Relaxed structures: Hf2RhAl3

The amount of Ge in Hf2RhAl3 was varied, by putting it in place of one Al atom in cells of 24 and 12 atoms. In each cell the atoms and the lattice relaxed.

Ge substituting for Al in Hf2RhAl3 (R-3m), 8.33% Ge, relaxed in r2SCAN:
{"group": "C2/m", "cell": {"a": 10.328, "b": 10.502, "c": 7.346, "beta": 91.57}, "sites": [["Al", "2a", 0, 0, 0], ["Al", "4f", 0.25, 0.25, 0.5], ["Al", "8j", 0.1246, 0.1251, 0.7504], ["Al", "8j", 0.1269, 0.3751, 0.7483], ["Ge", "2b", 0, 0.5, 0], ["Hf", "4i", 0.1221, 0.5, 0.3726], ["Hf", "4i", 0.1223, 0, 0.3721], ["Hf", "8j", 0.1278, 0.251, 0.1271], ["Rh", "4h", 0, 0.2511, 0.5], ["Rh", "4i", 0.2492, 0, 0.0014]]}

Ge substituting for Al in Hf2RhAl3 (R-3m), 8.33% Ge, relaxed in PBEsol:
{"group": "C2/m", "cell": {"a": 10.281, "b": 10.461, "c": 7.315, "beta": 91.66}, "sites": [["Al", "2a", 0, 0, 0], ["Al", "4f", 0.25, 0.25, 0.5], ["Al", "8j", 0.1246, 0.1251, 0.7502], ["Al", "8j", 0.1268, 0.375, 0.7484], ["Ge", "2b", 0, 0.5, 0], ["Hf", "4i", 0.1217, 0.5, 0.3722], ["Hf", "4i", 0.122, 0, 0.3718], ["Hf", "8j", 0.128, 0.2512, 0.1273], ["Rh", "4h", 0, 0.2511, 0.5], ["Rh", "4i", 0.2492, 0, 0.0013]]}

Ge substituting for Al in Hf2RhAl3 (R-3m), 8.33% Ge, relaxed in HSE06:
{"group": "C2/m", "cell": {"a": 10.328, "b": 10.519, "c": 7.35, "beta": 91.7}, "sites": [["Al", "2a", 0, 0, 0], ["Al", "4f", 0.25, 0.25, 0.5], ["Al", "8j", 0.1244, 0.1252, 0.7504], ["Al", "8j", 0.1273, 0.3751, 0.7482], ["Ge", "2b", 0, 0.5, 0], ["Hf", "4i", 0.122, 0.5, 0.3726], ["Hf", "4i", 0.1221, 0, 0.372], ["Hf", "8j", 0.1278, 0.2513, 0.1272], ["Rh", "4h", 0, 0.2515, 0.5], ["Rh", "4i", 0.2498, 0, 0.0009]]}

Ge substituting for Al in Hf2RhAl3 (R-3m), 8.33% Ge, relaxed in HSE03:
{"group": "C2/m", "cell": {"a": 10.332, "b": 10.527, "c": 7.355, "beta": 91.74}, "sites": [["Al", "2a", 0, 0, 0], ["Al", "4f", 0.25, 0.25, 0.5], ["Al", "8j", 0.1244, 0.1252, 0.7504], ["Al", "8j", 0.1272, 0.3751, 0.7482], ["Ge", "2b", 0, 0.5, 0], ["Hf", "4i", 0.1219, 0.5, 0.3725], ["Hf", "4i", 0.1222, 0, 0.372], ["Hf", "8j", 0.1278, 0.2512, 0.1272], ["Rh", "4h", 0, 0.2515, 0.5], ["Rh", "4i", 0.2496, 0, 0.001]]}

Ge substituting for Al in Hf2RhAl3 (R-3m), 16.7% Ge, relaxed in r2SCAN:
12
Lattice="-2.6244 4.5442 -0.0199 2.6244 4.5442 -0.0199 -2.6244 1.5511 -8.3299" pbc="T T T"
Rh -2.624 1.591 -8.326
Hf -2.624 4.609 -7.855
Al -1.312 2.299 -6.252
Ge 0 4.571 -6.262
Al -1.312 6.844 -6.272
Hf -2.624 4.534 -4.67
Rh -2.624 7.552 -4.199
Hf 0 6.056 -3.703
Al 0 1.524 -2.087
Al -1.312 3.796 -2.097
Al 1.312 3.796 -2.097
Hf 0 6.08 -0.512

Ge substituting for Al in Hf2RhAl3 (R-3m), 16.7% Ge, relaxed in PBEsol:
12
Lattice="-2.6143 4.5282 -0.0206 2.6143 4.5282 -0.0206 -2.6143 1.5471 -8.286" pbc="T T T"
Rh -2.614 1.584 -8.282
Hf -2.614 4.593 -7.815
Al -1.307 2.292 -6.22
Ge 0 4.556 -6.23
Al -1.307 6.821 -6.24
Hf -2.614 4.52 -4.644
Rh -2.614 7.529 -4.178
Hf 0 6.035 -3.688
Al 0 1.519 -2.077
Al -1.307 3.783 -2.087
Al 1.307 3.783 -2.087
Hf 0 6.059 -0.506

Ge substituting for Al in Hf2RhAl3 (R-3m), 16.7% Ge, relaxed in HSE06:
12
Lattice="-2.6288 4.5508 -0.02 2.6288 4.5508 -0.02 -2.6288 1.5535 -8.3206" pbc="T T T"
Rh -2.629 1.594 -8.313
Hf -2.629 4.621 -7.846
Ge 0 4.578 -6.255
Al -1.314 6.854 -6.265
Al -1.314 2.303 -6.245
Hf -2.629 4.536 -4.665
Rh -2.629 7.563 -4.198
Hf 0 6.062 -3.699
Al 0 1.526 -2.085
Al -1.314 3.802 -2.095
Al 1.314 3.802 -2.095
Hf 0 6.092 -0.512

Ge substituting for Al in Hf2RhAl3 (R-3m), 16.7% Ge, relaxed in HSE03:
12
Lattice="-2.6305 4.5551 -0.0203 2.6305 4.5551 -0.0203 -2.6305 1.5556 -8.3228" pbc="T T T"
Rh -2.631 1.597 -8.316
Hf -2.631 4.624 -7.848
Ge 0 4.583 -6.257
Al -1.315 6.861 -6.268
Al -1.315 2.306 -6.247
Hf -2.631 4.542 -4.666
Rh -2.631 7.569 -4.199
Hf 0 6.068 -3.7
Al 0 1.528 -2.086
Al -1.315 3.805 -2.096
Al 1.315 3.805 -2.096
Hf 0 6.097 -0.512
